Relaxed structures: NaTaO3/AgTaO3 on SrHf0.25Ti0.75O3(001)

Each layer is strained to the substrate's lattice, and an alloy is one ordered cell. In a superlattice, the layers' middles were held while the interfaces relaxed.

Bulk NaTaO3, strained in its (001) plane, started from a⁻a⁻c⁺ tilts (NaTaO3), relaxed in r2SCAN:
{"group": "Pnma", "cell": {"a": 5.588, "b": 7.736, "c": 5.588}, "sites": [["Na", "4c", 0.0126, 0.75, 0.4934], ["O", "4c", 0.0067, 0.25, 0.0696], ["O", "8d", 0.2334, 0.0353, 0.7333], ["Ta", "4a", 0, 0, 0]]}

Bulk NaTaO3, strained in its (001) plane, started from a⁻a⁻c⁻ tilts (NaTaO3), relaxed in r2SCAN:
{"group": "Imma", "cell": {"a": 5.588, "b": 7.728, "c": 5.588}, "sites": [["Na", "4e", 0, 0.25, 0.5083], ["O", "4e", 0, 0.25, 0.0725], ["O", "8g", 0.25, 0.037, 0.75], ["Ta", "4a", 0, 0, 0]]}

A superlattice of the two layers (11 Ag, 13 Na, 72 O and 24 Ta atoms), relaxed in r2SCAN:
120
Lattice="5.588 0 0 0 5.588 0 0 0.3113 46.668" pbc="T T T"
Ta 5.583 0.108 -0.002
Ta 2.798 2.902 -0.002
O 4.022 1.216 0.211
O 4.359 4.01 0.211
Ag 2.795 0.067 1.958
O 2.453 2.8 1.956
Ag 5.587 2.861 1.959
O 0.341 5.595 1.956
O 4.33 1.588 3.677
O 4.052 4.382 3.677
Ta 0.01 0.133 3.911
Ta 2.785 2.927 3.911
O 1.541 1.311 4.149
O 1.254 4.105 4.149
Ag 2.8 0.101 5.877
O 5.256 0.078 5.869
O 3.126 2.872 5.869
Ag 5.582 2.896 5.877
O 1.269 1.637 7.595
O 1.525 4.431 7.595
Ta 0 0.113 7.828
Ta 2.794 2.907 7.828
O 4.063 1.384 8.061
O 4.319 4.178 8.061
O 0.333 0.141 9.785
Ag 2.796 0.141 9.785
O 2.461 2.936 9.785
Ag 5.586 2.936 9.785
O 4.319 1.693 11.509
O 4.063 4.487 11.509
Ta 0 0.17 11.742
Ta 2.794 2.964 11.742
O 1.525 1.44 11.975
O 1.269 4.234 11.975
Ag 2.792 0.198 13.699
O 5.255 0.198 13.699
Ag 0.002 2.992 13.699
O 3.127 2.992 13.699
O 1.252 1.764 15.424
O 1.541 4.557 15.419
Ta 0.009 0.153 15.658
Ta 2.787 2.947 15.655
O 4.053 1.487 15.891
O 4.328 4.28 15.889
Ag 2.792 0.211 17.605
O 0.333 0.262 17.613
Ag 5.586 3.01 17.614
O 2.458 3.067 17.612
O 4.335 1.822 19.341
O 4.035 4.633 19.357
Ta 5.577 0.194 19.576
Ta 2.793 2.98 19.568
O 1.551 1.532 19.822
O 1.276 4.353 19.831
O 5.238 0.325 21.516
Ag 0 3.045 21.522
O 3.14 3.129 21.514
Na 2.798 5.73 21.469
O 1.26 1.859 23.223
O 1.555 4.672 23.237
Ta 0.018 0.203 23.461
Ta 2.793 2.999 23.466
O 4.042 1.575 23.729
O 4.326 4.383 23.739
O 0.367 0.406 25.393
Na 5.553 2.906 25.395
O 2.426 3.186 25.393
Na 2.829 5.7 25.39
O 4.052 1.582 27.063
O 4.33 4.376 27.057
Ta 0.008 0.223 27.325
Ta 2.785 3.017 27.327
O 1.265 1.848 27.592
O 1.529 4.642 27.587
Na 2.771 0.331 29.27
O 5.205 0.288 29.26
Na 0.022 3.126 29.271
O 3.178 3.086 29.261
O 1.303 1.801 30.923
O 1.491 4.595 30.923
Ta 0 0.311 31.196
Ta 2.794 3.105 31.196
O 4.097 1.616 31.469
O 4.285 4.41 31.469
Na 2.831 0.241 33.13
O 0.389 0.349 33.13
Na 5.551 3.035 33.13
O 2.405 3.143 33.13
O 4.097 1.616 34.791
O 4.285 4.41 34.791
Ta 0 0.311 35.064
Ta 2.794 3.105 35.064
O 1.303 1.801 35.337
O 1.491 4.595 35.337
O 5.199 0.274 36.998
Na 2.757 0.382 36.998
O 3.183 3.068 36.998
Na 0.037 3.176 36.998
O 1.341 1.754 38.659
O 1.453 4.548 38.659
Ta 5.583 0.376 38.933
Ta 2.799 3.17 38.933
O 4.134 1.644 39.206
O 4.248 4.438 39.206
O 0.382 0.306 40.869
Na 2.807 0.367 40.859
O 2.412 3.1 40.869
Na 5.575 3.161 40.859
O 4.066 1.575 42.543
O 4.316 4.37 42.543
Ta 5.579 0.409 42.803
Ta 2.802 3.203 42.803
O 1.265 1.829 43.068
O 1.529 4.622 43.067
Na 2.764 0.517 44.735
O 3.156 3.02 44.737
Na 0.03 3.31 44.735
O 5.226 5.813 44.737
O 1.245 1.845 46.383
O 1.549 4.639 46.383
